Relaxed structures from a DFT study of In on Ir's site at the 1/2⟨110⟩ 60° dislocation in Ir (Fm-3m)

They can include metastable forms and reference structures, such as a clean host or a free molecule. Learned potentials proposed many of the starting structures, and made any amorphous part.

The defect in the dipole's cell (InIr629), relaxed in PBEsol with the first 417 atoms held:
630
Lattice="41.2196 0 -0.6772 1.2199 26.5685 0.7014 0 0 8.1259" pbc="T T T"
Ir 34.02 0.874 -0.262
Ir 29.19 1.041 -0.292
Ir 24.336 1.26 -0.314
Ir 38.848 0.854 -0.192
Ir 35.643 3.057 -0.193
Ir 30.854 3.17 -0.224
Ir 26.027 3.374 -0.24
Ir 32.51 5.323 -0.163
Ir 27.737 5.492 -0.171
Ir 22.82 5.698 -0.175
Ir 40.429 3.069 -0.131
Ir 37.247 5.254 -0.142
Ir 24.94 7.872 -0.109
Ir 20.484 8.04 -0.073
Ir 26.536 10.019 -0.053
Ir 16.011 7.983 0.024
Ir 21.998 10.23 -0.01
Ir 23.564 12.403 0.025
Ir 17.475 10.246 0.074
Ir 19.005 12.484 0.07
Ir 15.953 14.682 0.139
Ir 20.551 14.695 0.09
Ir 22.118 16.889 0.12
Ir 12.946 10.178 0.213
Ir 14.444 12.432 0.158
Ir 11.351 14.57 0.23
Ir 23.715 19.074 0.159
Ir 25.382 21.24 0.206
Ir 11.497 7.925 0.259
Ir 9.859 12.287 0.304
Ir 27.056 23.379 0.269
Ir 28.732 25.497 0.338
Ir 23.893 25.694 0.313
Ir 8.376 9.992 0.387
Ir 5.27 12.09 0.448
Ir 6.76 14.384 0.36
Ir 2.274 7.549 0.544
Ir 6.922 7.704 0.468
Ir 3.773 9.811 0.503
Ir 2.463 0.949 0.604
Ir 3.997 3.19 0.607
Ir 0.762 5.301 0.563
Ir 5.506 5.436 0.586
Ir 7.292 1.122 0.678
Ir 8.803 3.365 0.669
Ir 10.305 5.602 0.677
Ir 12.145 1.304 0.775
Ir 17.028 1.386 0.948
Ir 13.699 3.519 0.879
Ir 21.9 1.357 1.022
Ir 18.641 3.585 1.041
Ir 36.431 0.846 1.119
Ir 31.609 0.943 1.074
Ir 26.766 1.15 1.052
Ir 33.252 3.097 1.143
Ir 28.447 3.265 1.122
Ir 23.597 3.489 1.104
Ir 15.245 5.711 1.092
Ir 38.034 3.048 1.187
Ir 34.88 5.274 1.2
Ir 39.614 5.263 1.228
Ir 30.131 5.398 1.186
Ir 25.317 5.599 1.183
Ir 20.22 5.746 1.175
Ir 27.206 7.746 1.238
Ir 18.258 8.008 1.315
Ir 22.705 7.995 1.259
Ir 24.265 10.141 1.319
Ir 2.131 25.277 1.271
Ir 19.733 10.259 1.379
Ir 21.284 12.469 1.398
Ir 22.851 14.649 1.43
Ir 5.482 23.209 1.39
Ir 6.988 25.452 1.382
Ir 13.752 7.978 1.495
Ir 15.216 10.219 1.49
Ir 16.726 12.467 1.462
Ir 13.652 14.636 1.533
Ir 18.251 14.704 1.465
Ir 24.428 16.827 1.468
Ir 15.171 16.891 1.512
Ir 19.802 16.921 1.481
Ir 12.038 19.034 1.535
Ir 16.707 19.131 1.51
Ir 21.382 19.122 1.511
Ir 8.789 21.141 1.481
Ir 13.537 21.285 1.504
Ir 18.272 21.353 1.531
Ir 10.291 23.387 1.456
Ir 15.081 23.522 1.514
Ir 11.82 25.629 1.454
Ir 12.154 12.372 1.579
Ir 9.054 14.484 1.645
Ir 10.546 16.768 1.584
Ir 7.398 18.868 1.626
Ir 23.007 21.306 1.554
Ir 24.653 23.467 1.613
Ir 19.867 23.557 1.579
Ir 16.652 25.742 1.564
Ir 21.483 25.749 1.647
Ir 9.222 7.81 1.74
Ir 10.664 10.097 1.656
Ir 7.565 12.187 1.735
Ir 5.95 16.577 1.71
Ir 26.309 25.604 1.682
Ir 6.079 9.893 1.807
Ir 0.049 0.886 1.904
Ir 1.602 3.119 1.934
Ir 3.131 5.362 1.928
Ir 4.603 7.618 1.871
Ir 4.875 1.031 1.997
Ir 6.399 3.274 1.99
Ir 7.892 5.521 1.958
Ir 9.719 1.218 2.072
Ir 11.224 3.461 2.081
Ir 14.583 1.353 2.225
Ir 19.468 1.397 2.347
Ir 16.165 3.555 2.34
Ir 12.782 5.647 2.277
Ir 34.02 0.874 2.447
Ir 29.19 1.041 2.416
Ir 24.336 1.26 2.395
Ir 21.138 3.581 2.435
Ir 38.848 0.854 2.517
Ir 35.643 3.057 2.515
Ir 30.854 3.17 2.485
Ir 26.027 3.374 2.469
Ir 32.51 5.323 2.546
Ir 27.737 5.492 2.538
Ir 17.706 5.741 2.507
Ir 22.82 5.698 2.534
Ir 40.429 3.069 2.577
Ir 37.247 5.254 2.567
Ir 24.94 7.872 2.6
Ir 20.484 8.04 2.636
Ir 16.011 7.983 2.732
Ir 26.536 10.019 2.656
Ir 21.998 10.23 2.698
Ir 23.564 12.403 2.733
Ir 4.559 25.355 2.693
Ir 17.475 10.246 2.783
Ir 19.005 12.484 2.778
Ir 15.953 14.682 2.848
Ir 20.551 14.695 2.799
Ir 17.486 16.921 2.847
Ir 22.118 16.889 2.828
Ir 6.395 21.055 2.807
Ir 11.166 21.22 2.848
Ir 7.888 23.301 2.78
Ir 12.688 23.464 2.837
Ir 9.407 25.544 2.772
Ir 12.946 10.178 2.922
Ir 14.444 12.432 2.867
Ir 11.351 14.57 2.938
Ir 12.857 16.839 2.896
Ir 9.711 18.96 2.923
Ir 14.371 19.093 2.871
Ir 19.045 19.142 2.863
Ir 23.715 19.074 2.867
Ir 25.382 21.24 2.915
Ir 15.905 21.333 2.87
Ir 20.639 21.343 2.898
Ir 17.475 23.554 2.904
Ir 14.233 25.7 2.857
Ir 11.497 7.925 2.968
Ir 9.859 12.287 3.013
Ir 8.244 16.68 2.993
Ir 27.056 23.379 2.977
Ir 22.258 23.529 2.953
Ir 28.732 25.497 3.046
Ir 23.893 25.694 3.022
Ir 19.07 25.762 2.969
Ir 8.376 9.992 3.096
Ir 6.76 14.384 3.069
Ir 6.922 7.704 3.177
Ir 3.773 9.811 3.212
Ir 5.27 12.09 3.156
Ir 2.463 0.949 3.312
Ir 3.997 3.19 3.316
Ir 0.762 5.301 3.272
Ir 5.506 5.436 3.295
Ir 2.274 7.549 3.253
Ir 7.292 1.122 3.386
Ir 8.803 3.365 3.377
Ir 10.305 5.602 3.386
Ir 12.145 1.304 3.484
Ir 13.699 3.519 3.587
Ir 17.028 1.386 3.657
Ir 21.9 1.357 3.731
Ir 18.641 3.585 3.749
Ir 36.431 0.846 3.828
Ir 31.609 0.943 3.783
Ir 26.766 1.15 3.761
Ir 28.447 3.265 3.831
Ir 23.597 3.489 3.813
Ir 15.245 5.711 3.801
Ir 38.034 3.048 3.895
Ir 33.252 3.097 3.852
Ir 34.88 5.274 3.908
Ir 39.614 5.263 3.937
Ir 30.131 5.398 3.894
Ir 25.317 5.599 3.892
Ir 20.22 5.746 3.883
Ir 27.206 7.746 3.947
Ir 18.258 8.008 4.023
Ir 22.705 7.995 3.968
Ir 24.265 10.141 4.028
Ir 2.131 25.277 3.98
Ir 19.733 10.259 4.088
Ir 21.284 12.469 4.106
Ir 22.851 14.649 4.139
Ir 5.482 23.209 4.098
Ir 6.988 25.452 4.091
Ir 13.752 7.978 4.203
Ir 15.216 10.219 4.199
Ir 16.726 12.467 4.17
Ir 13.652 14.636 4.241
Ir 18.251 14.704 4.174
Ir 24.428 16.827 4.177
Ir 15.171 16.891 4.221
Ir 19.802 16.921 4.19
Ir 12.038 19.034 4.244
Ir 16.707 19.132 4.218
Ir 21.382 19.122 4.219
Ir 8.789 21.141 4.19
Ir 13.537 21.285 4.213
Ir 18.272 21.353 4.239
Ir 10.291 23.387 4.164
Ir 15.081 23.522 4.222
Ir 11.82 25.629 4.163
Ir 12.154 12.372 4.288
Ir 10.546 16.768 4.292
Ir 7.398 18.868 4.335
Ir 23.007 21.306 4.263
Ir 24.653 23.467 4.322
Ir 19.867 23.557 4.287
Ir 16.652 25.742 4.273
Ir 9.222 7.81 4.449
Ir 10.664 10.097 4.365
Ir 7.565 12.187 4.444
Ir 9.054 14.484 4.353
Ir 5.95 16.577 4.419
Ir 26.309 25.604 4.39
Ir 21.483 25.749 4.355
Ir 6.079 9.893 4.516
Ir 0.049 0.886 4.613
Ir 1.602 3.119 4.642
Ir 3.131 5.362 4.637
Ir 4.603 7.618 4.579
Ir 4.875 1.031 4.705
Ir 6.399 3.274 4.699
Ir 7.892 5.521 4.667
Ir 9.719 1.218 4.78
Ir 11.224 3.461 4.79
Ir 14.583 1.353 4.933
Ir 16.165 3.555 5.048
Ir 12.782 5.647 4.985
Ir 29.19 1.041 5.125
Ir 24.336 1.26 5.103
Ir 19.468 1.397 5.056
Ir 21.138 3.581 5.144
Ir 34.02 0.874 5.156
Ir 38.848 0.854 5.226
Ir 35.643 3.057 5.224
Ir 30.854 3.17 5.194
Ir 26.027 3.374 5.178
Ir 27.737 5.492 5.246
Ir 17.706 5.741 5.216
Ir 22.82 5.698 5.243
Ir 40.429 3.069 5.286
Ir 32.51 5.323 5.254
Ir 37.247 5.254 5.275
Ir 24.94 7.872 5.308
Ir 20.484 8.04 5.344
Ir 16.011 7.983 5.441
Ir 26.536 10.019 5.365
Ir 21.998 10.23 5.407
Ir 23.564 12.403 5.442
Ir 4.559 25.355 5.402
Ir 17.475 10.246 5.492
Ir 19.005 12.484 5.487
Ir 20.551 14.695 5.508
Ir 22.118 16.889 5.537
Ir 6.395 21.055 5.516
Ir 7.888 23.301 5.489
Ir 12.688 23.464 5.546
Ir 9.407 25.544 5.481
Ir 12.946 10.178 5.63
Ir 14.444 12.432 5.576
Ir 11.351 14.57 5.647
Ir 15.953 14.682 5.556
Ir 12.857 16.839 5.605
Ir 17.486 16.921 5.556
Ir 9.711 18.96 5.631
Ir 14.371 19.093 5.58
Ir 19.045 19.142 5.572
Ir 23.715 19.074 5.576
Ir 11.166 21.22 5.557
Ir 25.382 21.24 5.623
Ir 15.905 21.333 5.579
Ir 20.639 21.343 5.607
Ir 17.475 23.554 5.613
Ir 14.233 25.7 5.565
Ir 11.497 7.925 5.676
Ir 9.859 12.287 5.722
Ir 8.244 16.68 5.702
Ir 27.056 23.379 5.686
Ir 22.258 23.529 5.662
Ir 23.893 25.694 5.73
Ir 19.07 25.762 5.678
Ir 8.376 9.992 5.804
Ir 6.76 14.384 5.778
Ir 28.732 25.497 5.755
Ir 6.922 7.704 5.885
Ir 3.773 9.811 5.921
Ir 5.27 12.09 5.865
Ir 2.463 0.949 6.021
Ir 3.997 3.19 6.024
Ir 0.762 5.301 5.981
Ir 5.506 5.436 6.003
Ir 2.274 7.549 5.961
Ir 7.292 1.122 6.095
Ir 8.803 3.365 6.086
Ir 10.305 5.602 6.094
Ir 12.145 1.304 6.192
Ir 13.699 3.519 6.296
Ir 17.028 1.386 6.366
Ir 21.9 1.357 6.439
Ir 36.431 0.846 6.537
Ir 31.609 0.943 6.492
Ir 26.766 1.15 6.47
Ir 28.447 3.265 6.539
Ir 23.597 3.489 6.521
Ir 18.641 3.585 6.458
Ir 15.245 5.711 6.509
Ir 38.034 3.048 6.604
Ir 33.252 3.097 6.561
Ir 34.88 5.274 6.617
Ir 39.614 5.263 6.645
Ir 30.131 5.398 6.603
Ir 25.317 5.599 6.6
Ir 20.22 5.746 6.592
Ir 27.206 7.746 6.655
Ir 18.258 8.008 6.732
Ir 22.705 7.995 6.677
Ir 24.265 10.141 6.737
Ir 2.131 25.277 6.689
Ir 19.733 10.259 6.796
Ir 21.284 12.469 6.815
Ir 22.851 14.649 6.848
Ir 5.482 23.209 6.807
Ir 6.988 25.452 6.799
Ir 13.752 7.978 6.912
Ir 15.216 10.219 6.908
Ir 16.726 12.467 6.879
Ir 18.251 14.704 6.882
Ir 24.428 16.827 6.886
Ir 15.171 16.891 6.929
Ir 19.802 16.921 6.899
Ir 16.707 19.132 6.927
Ir 21.382 19.122 6.928
Ir 8.789 21.141 6.899
Ir 13.537 21.285 6.922
Ir 18.272 21.353 6.948
Ir 10.291 23.387 6.873
Ir 15.081 23.522 6.931
Ir 11.82 25.629 6.871
Ir 12.154 12.372 6.997
Ir 13.652 14.636 6.95
Ir 10.546 16.768 7.001
Ir 7.398 18.868 7.043
Ir 12.038 19.034 6.952
Ir 23.007 21.306 6.971
Ir 24.653 23.467 7.03
Ir 19.867 23.557 6.996
Ir 16.652 25.742 6.982
Ir 10.664 10.097 7.074
Ir 9.054 14.484 7.062
Ir 5.95 16.577 7.128
Ir 26.309 25.604 7.099
Ir 21.483 25.749 7.064
Ir 9.222 7.81 7.158
Ir 6.079 9.893 7.224
Ir 7.565 12.187 7.153
Ir 0.049 0.886 7.322
Ir 3.131 5.362 7.346
Ir 4.603 7.618 7.288
Ir 4.875 1.031 7.414
Ir 1.602 3.119 7.351
Ir 6.399 3.274 7.407
Ir 7.892 5.521 7.376
Ir 9.719 1.218 7.489
Ir 11.224 3.461 7.498
Ir 14.583 1.353 7.642
Ir 12.782 5.647 7.694
Ir 19.468 1.397 7.765
Ir 16.165 3.555 7.757
Ir 21.138 3.581 7.852
Ir 17.706 5.741 7.925
Ir 4.559 25.355 8.11
Ir 6.395 21.055 8.225
Ir 7.888 23.301 8.198
Ir 9.407 25.544 8.19
Ir 12.857 16.839 8.313
Ir 17.486 16.921 8.265
Ir 9.711 18.96 8.34
Ir 14.371 19.093 8.289
Ir 19.045 19.142 8.28
Ir 11.166 21.22 8.266
Ir 15.905 21.333 8.287
Ir 20.639 21.343 8.316
Ir 12.688 23.464 8.254
Ir 17.475 23.554 8.321
Ir 14.233 25.7 8.274
Ir 8.244 16.68 8.411
Ir 22.258 23.529 8.371
Ir 19.07 25.762 8.387
Ir 34.147 7.497 -0.119
Ir 38.823 7.466 -0.116
Ir 29.501 7.639 -0.12
Ir 35.733 9.69 -0.086
Ir 40.367 9.701 -0.112
Ir 31.114 9.811 -0.073
Ir 37.292 11.895 -0.066
Ir 38.815 14.141 -0.055
Ir 40.341 16.381 -0.076
Ir 41.806 18.629 -0.054
Ir 32.684 11.963 -0.035
Ir 28.116 12.18 -0.007
Ir 34.248 14.111 -0.002
Ir 29.706 14.347 0.035
In 35.819 16.36 0.025
Ir 25.145 14.57 0.064
Ir 31.281 16.504 0.083
Ir 26.725 16.74 0.108
Ir 32.857 18.634 0.141
Ir 37.317 18.665 0.105
Ir 28.336 18.902 0.159
Ir 35.251 20.891 0.22
Ir 30.179 21.047 0.212
Ir 40.243 20.886 0.269
Ir 36.842 23.031 0.343
Ir 31.898 23.156 0.288
Ir 3.664 16.477 0.446
Ir 38.469 25.219 0.428
Ir 33.594 25.284 0.365
Ir 2.172 14.21 0.515
Ir 41.782 23.076 0.463
Ir 0.671 11.952 0.551
Ir 36.484 7.467 1.238
Ir 41.159 7.495 1.234
Ir 31.817 7.555 1.234
Ir 33.419 9.729 1.277
Ir 38.053 9.674 1.256
Ir 28.817 9.902 1.288
Ir 34.99 11.914 1.309
Ir 39.59 11.913 1.262
Ir 30.398 12.071 1.335
Ir 36.55 14.083 1.345
Ir 41.103 14.16 1.252
Ir 38.104 16.366 1.348
Ir 3.972 20.986 1.343
Ir 25.84 12.299 1.362
Ir 31.983 14.235 1.373
Ir 27.428 14.464 1.405
Ir 33.522 16.411 1.444
Ir 39.555 18.622 1.401
Ir 29.005 16.629 1.452
Ir 35.059 18.644 1.517
Ir 30.611 18.783 1.508
Ir 26.034 19 1.514
Ir 32.649 20.935 1.569
Ir 37.78 20.876 1.601
Ir 27.77 21.152 1.566
Ir 29.472 23.273 1.632
Ir 39.324 23.047 1.741
Ir 34.338 23.06 1.659
Ir 36.028 25.223 1.745
Ir 31.159 25.386 1.704
Ir 4.466 14.287 1.794
Ir 40.912 25.245 1.845
Ir 1.462 9.746 1.894
Ir 2.972 12.011 1.859
Ir 1.391 16.411 1.883
Ir 2.84 18.654 1.853
Ir 1.478 20.937 2.418
Ir 34.147 7.497 2.59
Ir 38.823 7.466 2.594
Ir 29.501 7.64 2.589
Ir 35.733 9.684 2.622
Ir 40.368 9.699 2.596
Ir 31.112 9.807 2.636
Ir 37.296 11.883 2.645
Ir 40.353 16.378 2.631
Ir 32.691 11.979 2.675
Ir 28.116 12.18 2.701
Ir 38.823 14.135 2.652
Ir 34.266 14.16 2.704
Ir 29.704 14.345 2.743
Ir 41.809 18.633 2.655
Ir 3.046 23.115 2.665
Ir 25.145 14.57 2.773
Ir 35.815 16.364 2.763
Ir 31.269 16.509 2.798
Ir 26.724 16.74 2.818
Ir 37.307 18.576 2.788
Ir 32.841 18.643 2.862
Ir 28.334 18.902 2.867
Ir 35.244 20.909 2.941
Ir 30.18 21.048 2.921
Ir 40.24 20.883 2.98
Ir 31.898 23.158 2.997
Ir 5.107 18.754 3.08
Ir 36.846 23.033 3.053
Ir 38.468 25.219 3.136
Ir 33.593 25.286 3.073
Ir 2.174 14.21 3.222
Ir 3.666 16.476 3.154
Ir 41.78 23.074 3.172
Ir 0.671 11.951 3.259
Ir 36.485 7.465 3.946
Ir 41.16 7.496 3.943
Ir 31.818 7.556 3.943
Ir 33.42 9.734 3.984
Ir 38.05 9.687 3.966
Ir 28.817 9.904 3.997
Ir 34.992 11.921 4.014
Ir 39.596 11.913 3.97
Ir 30.399 12.072 4.042
Ir 36.545 14.125 4.037
Ir 41.108 14.153 3.959
Ir 38.086 16.356 4.042
Ir 25.84 12.299 4.071
Ir 31.983 14.236 4.083
Ir 27.427 14.466 4.114
Ir 33.55 16.406 4.127
Ir 39.547 18.619 4.109
Ir 3.973 20.984 4.052
Ir 29.016 16.628 4.161
Ir 35.078 18.602 4.192
Ir 30.603 18.787 4.22
Ir 26.034 19.001 4.223
Ir 32.663 20.944 4.278
Ir 37.768 20.86 4.295
Ir 27.771 21.152 4.274
Ir 29.472 23.273 4.341
Ir 39.32 23.044 4.449
Ir 34.346 23.063 4.367
Ir 31.159 25.385 4.412
Ir 4.466 14.286 4.502
Ir 36.028 25.225 4.454
Ir 1.462 9.747 4.603
Ir 2.972 12.011 4.568
Ir 1.379 16.41 4.595
Ir 2.842 18.65 4.56
Ir 40.908 25.242 4.554
Ir 1.479 20.936 5.126
Ir 34.147 7.497 5.298
Ir 38.822 7.466 5.3
Ir 29.501 7.64 5.297
Ir 35.733 9.685 5.331
Ir 40.368 9.7 5.305
Ir 31.112 9.807 5.343
Ir 37.298 11.88 5.34
Ir 40.356 16.374 5.331
Ir 32.691 11.979 5.384
Ir 28.116 12.18 5.41
Ir 38.828 14.129 5.354
Ir 34.265 14.161 5.424
Ir 35.826 16.353 5.414
Ir 41.805 18.631 5.366
Ir 3.047 23.114 5.374
Ir 29.703 14.344 5.453
Ir 25.144 14.57 5.482
Ir 31.271 16.507 5.5
Ir 26.724 16.74 5.525
Ir 37.302 18.58 5.527
Ir 32.848 18.642 5.556
Ir 28.333 18.902 5.578
Ir 35.234 20.911 5.64
Ir 30.18 21.047 5.629
Ir 40.241 20.884 5.688
Ir 31.898 23.158 5.705
Ir 5.106 18.754 5.789
Ir 36.839 23.032 5.757
Ir 38.464 25.219 5.845
Ir 33.593 25.285 5.783
Ir 2.174 14.21 5.932
Ir 3.665 16.475 5.861
Ir 41.783 23.075 5.88
Ir 0.671 11.951 5.97
Ir 36.484 7.466 6.655
Ir 41.159 7.496 6.652
Ir 31.816 7.555 6.651
Ir 33.419 9.73 6.69
Ir 38.052 9.675 6.676
Ir 28.817 9.902 6.706
Ir 34.991 11.915 6.721
Ir 39.59 11.913 6.681
Ir 30.397 12.071 6.75
Ir 36.557 14.072 6.715
Ir 41.103 14.16 6.671
Ir 38.112 16.352 6.722
Ir 25.84 12.299 6.78
Ir 31.982 14.234 6.792
Ir 27.428 14.464 6.823
Ir 33.526 16.401 6.817
Ir 39.549 18.618 6.817
Ir 3.973 20.985 6.76
Ir 29.005 16.63 6.871
Ir 35.072 18.64 6.889
Ir 30.612 18.783 6.927
Ir 26.033 19.001 6.932
Ir 32.647 20.936 6.986
Ir 37.783 20.887 6.988
Ir 27.77 21.152 6.983
Ir 29.472 23.273 7.049
Ir 34.337 23.059 7.081
Ir 31.16 25.386 7.121
Ir 4.466 14.287 7.211
Ir 39.327 23.05 7.159
Ir 36.027 25.222 7.163
Ir 1.462 9.746 7.311
Ir 2.972 12.011 7.277
Ir 1.39 16.411 7.303
Ir 2.841 18.653 7.268
Ir 40.912 25.245 7.261
Ir 1.48 20.936 7.835
Ir 3.047 23.115 8.082
Ir 5.106 18.754 8.497
